Relaxed structures: ZnS0.5Te0.5/In0.25Al0.75P on GaAs0.71P0.29(110)

Each layer is strained to the substrate's lattice, and an alloy is one quasirandom cell.

Bulk In0.25Al0.75P, strained in its (110) plane (12 Al, 4 In and 16 P atoms), relaxed in r2SCAN+rVV10:
32
Lattice="7.9026 0 0 0 11.176 0 0 0 7.8488" pbc="T T T"
P 1.977 4.282 0.885
P 5.927 4.26 0.873
Al 3.966 5.608 0.933
Al 7.888 5.612 0.936
P 2.075 9.756 0.875
Al 3.97 11.145 0.932
In 7.882 11.144 0.926
P 5.827 9.667 0.974
P 3.952 1.221 2.94
P 7.806 6.902 2.944
P 0 1.309 3.04
In 1.997 2.817 2.956
In 5.906 2.817 2.957
P 4.049 6.878 2.95
Al 5.912 8.346 2.962
In 1.99 8.352 2.966
Al 3.965 5.61 4.947
Al 7.888 5.616 4.95
P 5.927 9.756 4.921
P 1.984 4.305 5.001
P 5.917 4.282 5.015
P 1.974 9.844 5.019
Al 3.967 11.148 4.952
Al 7.886 11.152 4.959
P 7.896 1.511 6.768
P 3.964 1.424 6.867
Al 1.993 2.827 6.852
Al 5.914 2.818 6.854
P 0 7.033 6.868
P 3.95 7.01 6.853
Al 1.99 8.36 6.851
Al 5.912 8.357 6.854

A superlattice of the two layers (24 Al, 8 In, 32 P, 16 S, 16 Te and 32 Zn atoms), relaxed in r2SCAN:
128
Lattice="7.9026 0 0 0 11.176 0 0 0 32.2182" pbc="T T T"
Zn 3.788 0.079 0.783
Zn 0.009 5.503 0.769
Zn 3.948 5.474 0.76
S 1.956 4.112 0.941
S 5.95 4.124 0.91
S 1.943 9.795 0.926
Zn 0.151 0.214 0.991
Te 5.951 9.819 1.002
Zn 6.074 2.796 2.851
Zn 1.976 8.528 2.878
Te 3.906 1.415 3.038
S 0.06 1.463 3.015
Te 3.89 6.809 2.989
Zn 1.845 2.957 3.066
Te 0.059 6.814 3.055
Zn 5.92 8.342 3.115
Zn 0.016 0.356 5.116
Zn 3.76 5.369 5.124
S 1.897 4.025 5.2
Te 5.971 4.041 5.153
Te 1.928 9.809 5.153
Te 5.975 9.834 5.208
Zn 0.158 5.563 5.34
Zn 3.935 0.205 5.363
S 0.051 1.429 7.242
Zn 1.951 2.788 7.228
Te 3.919 6.857 7.22
Zn 6.123 8.207 7.222
S 3.899 1.466 7.301
Zn 5.948 2.628 7.34
S 0.075 6.838 7.285
Zn 1.824 8.379 7.34
Zn 3.787 0.003 9.119
Zn 0.011 5.411 9.147
Zn 0.137 0.166 9.238
S 1.931 4.062 9.218
S 5.987 4.058 9.182
Zn 3.961 5.243 9.235
S 1.91 9.829 9.167
Te 5.965 9.795 9.258
Zn 6.087 2.782 11.115
Zn 1.965 8.549 11.094
S 0.066 1.453 11.226
Te 3.914 1.405 11.331
Zn 1.843 2.948 11.312
Te 0.052 6.832 11.347
Te 3.889 6.837 11.278
Zn 5.922 8.38 11.419
Zn 0.011 0.37 13.325
Te 5.957 4.025 13.4
Zn 3.754 5.348 13.381
Te 1.914 9.806 13.376
S 1.893 4.007 13.456
Te 5.992 9.836 13.537
Zn 0.138 5.538 13.639
Zn 3.933 0.169 13.663
S 0.023 1.482 15.424
Te 3.943 6.892 15.443
Zn 1.963 2.849 15.561
S 0.025 6.882 15.595
Zn 1.836 8.385 15.569
S 3.934 1.407 15.654
Zn 5.932 2.734 15.663
Zn 6.085 8.355 15.678
P 5.951 4.232 17.436
P 1.961 4.267 17.423
P 2.057 9.784 17.376
Al 7.893 5.575 17.528
P 5.833 9.698 17.542
Al 3.956 11.129 17.485
In 7.885 11.141 17.495
Al 3.97 5.485 17.634
P 3.952 1.238 19.471
In 1.991 2.827 19.499
In 5.909 2.835 19.531
P 4.049 6.913 19.524
P 7.807 6.938 19.475
In 1.988 8.395 19.483
Al 5.916 8.385 19.52
P 7.899 1.33 19.591
P 1.985 4.327 21.542
Al 3.961 5.64 21.514
Al 7.891 5.642 21.484
P 5.926 9.778 21.479
Al 3.965 11.168 21.487
Al 7.889 11.164 21.509
P 5.916 4.313 21.578
P 1.977 9.859 21.564
P 7.897 1.531 23.318
P 3.962 1.45 23.394
Al 5.916 2.84 23.41
Al 1.99 2.851 23.396
P 3.949 7.035 23.415
P 0.002 7.054 23.401
Al 1.988 8.385 23.406
Al 5.914 8.377 23.4
In 7.883 0.004 25.345
P 1.976 4.296 25.285
P 5.929 4.275 25.285
Al 3.965 5.623 25.329
Al 7.891 5.63 25.314
P 2.072 9.782 25.283
Al 3.968 11.171 25.303
P 5.828 9.701 25.35
P 3.957 1.245 27.305
P 4.054 6.9 27.332
P 7.806 6.933 27.304
Al 5.912 8.375 27.322
In 2 2.834 27.366
In 5.905 2.849 27.387
In 1.994 8.376 27.381
P 7.9 1.332 27.476
Al 3.967 0.007 29.316
Al 3.958 5.65 29.334
Al 7.899 5.648 29.301
P 5.928 9.782 29.271
P 1.982 4.342 29.405
P 1.981 9.872 29.446
Al 7.892 11.175 29.403
P 5.925 4.319 29.455
Al 5.936 8.281 31.104
P 3.94 1.499 31.167
Al 1.971 2.826 31.218
P 0.027 7.023 31.214
P 3.929 7.034 31.233
P 0.019 1.488 31.261
Al 5.938 2.788 31.251
Al 1.969 8.389 31.273
